Relaxed surfaces of PdRuSi2 (P21)

Miller indices refer to the conventional cell with roughly a = 4.7 Å, b = 4.7 Å, c = 4.7 Å, beta = 90.3°. A slab's termination, or an adsorbate's site, needn't be the most stable one. Unless it was free, the lattice is the bulk crystal's, which may come from another functional.

A (100) slab (4 Pd, 4 Ru and 8 Si atoms), relaxed in RPBE:
16
Lattice="4.7801 0 0 0 4.8055 0 0 0 22.6159" pbc="T T F"
Pd 0.789 4.334 7.307
Si 1.656 1.925 7.488
Si 3.184 4.341 8.068
Ru 4.043 1.902 8.244
Si 0.755 0.559 9.643
Ru 1.653 3.028 9.708
Si 4.024 2.897 10.521
Pd 3.084 0.528 10.585
Pd 0.694 4.593 12.031
Si 1.634 2.223 12.095
Ru 4.043 2.092 12.908
Si 3.145 4.561 12.973
Ru 1.653 3.218 14.372
Si 0.794 0.779 14.548
Si 4.046 3.195 15.128
Pd 3.179 0.786 15.309

A (100) slab with H added as an adsorbate (1 H, 8 Pd, 8 Ru and 16 Si atoms), relaxed in RPBE with the first 18 atoms held:
33
Lattice="4.7801 4.8055 0 -4.7801 4.8055 0 0 0 22.6159" pbc="T T F"
Pd -3.991 4.334 6.057
Pd 0.789 4.334 6.057
Si 1.656 1.925 6.238
Si 1.656 6.731 6.238
Si -1.596 4.341 6.818
Si 3.184 4.341 6.818
Ru -0.737 1.902 6.994
Ru -0.737 6.708 6.994
Si -4.025 5.365 8.393
Si 0.755 5.365 8.393
Ru 1.653 3.028 8.458
Ru 1.653 7.834 8.458
Si -0.756 2.897 9.271
Pd -1.696 5.333 9.335
Pd 3.084 5.333 9.335
Si -0.756 7.703 9.271
Pd -4.086 4.593 10.781
Pd 0.694 4.593 10.781
Si 1.643 7.03 10.847
Si 1.652 2.229 10.86
Ru -0.718 2.093 11.641
Si -1.63 4.582 11.731
Ru -0.722 6.903 11.689
Si 3.167 4.564 11.751
Ru -3.112 3.221 13.067
Ru 1.666 3.228 13.107
Si -4.001 5.534 13.321
Si 0.798 5.585 13.291
Si -0.727 3.212 13.863
Pd -1.629 5.549 14.042
Pd 3.163 5.631 14.049
Si -0.739 8.006 14.063
H -0.538 7.665 15.534

A (100) slab with H added as an adsorbate (1 H, 8 Pd, 8 Ru and 16 Si atoms), relaxed in RPBE with the first 18 atoms held:
33
Lattice="4.7801 4.8055 0 -4.7801 4.8055 0 0 0 22.6159" pbc="T T F"
Pd -3.991 4.334 6.057
Pd 0.789 4.334 6.057
Si 1.656 1.925 6.238
Si 1.656 6.731 6.238
Si -1.596 4.341 6.818
Si 3.184 4.341 6.818
Ru -0.737 1.902 6.994
Ru -0.737 6.708 6.994
Si -4.025 5.365 8.393
Si 0.755 5.365 8.393
Ru 1.653 3.028 8.458
Ru 1.653 7.834 8.458
Si -0.756 2.897 9.271
Pd -1.696 5.333 9.335
Pd 3.084 5.333 9.335
Si -0.756 7.703 9.271
Pd -4.086 4.593 10.781
Pd 0.694 4.593 10.781
Si 1.622 2.21 10.82
Si 1.627 7.021 10.837
Ru -0.768 6.906 11.645
Ru -0.722 2.099 11.673
Si -1.632 4.553 11.713
Si 3.149 4.572 11.727
Ru -3.148 3.211 13.105
Ru 1.678 3.221 13.173
Si -4.004 5.552 13.286
Si 0.779 5.626 13.299
Si -0.79 3.179 13.897
Si -0.719 7.981 13.901
Pd -1.608 5.562 14.031
Pd 3.18 5.59 14.053
H 0.849 3.226 14.664

A (100) slab with CO added as an adsorbate (1 C, 1 O, 8 Pd, 8 Ru and 16 Si atoms), relaxed in RPBE with the first 18 atoms held:
34
Lattice="4.7801 4.8055 0 -4.7801 4.8055 0 0 0 22.6159" pbc="T T F"
Pd -3.991 4.334 6.057
Pd 0.789 4.334 6.057
Si 1.656 1.925 6.238
Si 1.656 6.731 6.238
Si -1.596 4.341 6.818
Si 3.184 4.341 6.818
Ru -0.737 1.902 6.994
Ru -0.737 6.708 6.994
Si -4.025 5.365 8.393
Si 0.755 5.365 8.393
Ru 1.653 3.028 8.458
Ru 1.653 7.834 8.458
Si -0.756 2.897 9.271
Pd -1.696 5.333 9.335
Pd 3.084 5.333 9.335
Si -0.756 7.703 9.271
Pd -4.086 4.593 10.781
Pd 0.694 4.593 10.781
Si 1.636 2.218 10.842
Si 1.632 7.037 10.849
Ru -0.739 2.083 11.638
Si 3.141 4.562 11.705
Ru -0.734 6.879 11.717
Si -1.63 4.596 11.76
Ru -3.088 3.241 13.126
Ru 1.648 3.225 13.114
Si -3.968 5.598 13.284
Si 0.802 5.592 13.32
Si -0.714 3.144 13.857
Si -0.706 8.064 13.873
Pd 3.183 5.591 14.046
Pd -1.567 5.687 14.26
C -1.418 5.66 16.22
O -1.325 5.631 17.367

A (100) slab with CO added as an adsorbate (1 C, 1 O, 8 Pd, 8 Ru and 16 Si atoms), relaxed in RPBE with the first 18 atoms held:
34
Lattice="4.7801 4.8055 0 -4.7801 4.8055 0 0 0 22.6159" pbc="T T F"
Pd -3.991 4.334 6.057
Pd 0.789 4.334 6.057
Si 1.656 1.925 6.238
Si 1.656 6.731 6.238
Si -1.596 4.341 6.818
Si 3.184 4.341 6.818
Ru -0.737 1.902 6.994
Ru -0.737 6.708 6.994
Si -4.025 5.365 8.393
Si 0.755 5.365 8.393
Ru 1.653 3.028 8.458
Ru 1.653 7.834 8.458
Si -0.756 2.897 9.271
Pd -1.696 5.333 9.335
Pd 3.084 5.333 9.335
Si -0.756 7.703 9.271
Pd -4.086 4.593 10.781
Pd 0.694 4.593 10.781
Si 1.613 2.21 10.799
Si 1.61 7.008 10.83
Ru -0.696 2.119 11.681
Si -1.642 4.543 11.697
Si 3.097 4.527 11.722
Ru -0.809 6.925 11.659
Ru -3.173 3.196 13.086
Si 0.712 0.724 13.28
Si 0.711 5.625 13.282
Ru 1.535 3.205 13.493
Si -0.903 3.168 13.906
Si -0.698 8.036 13.88
Pd -1.667 5.545 14.021
Pd 3.111 5.578 14.015
C 1.488 3.1 15.369
O 1.454 3.074 16.534
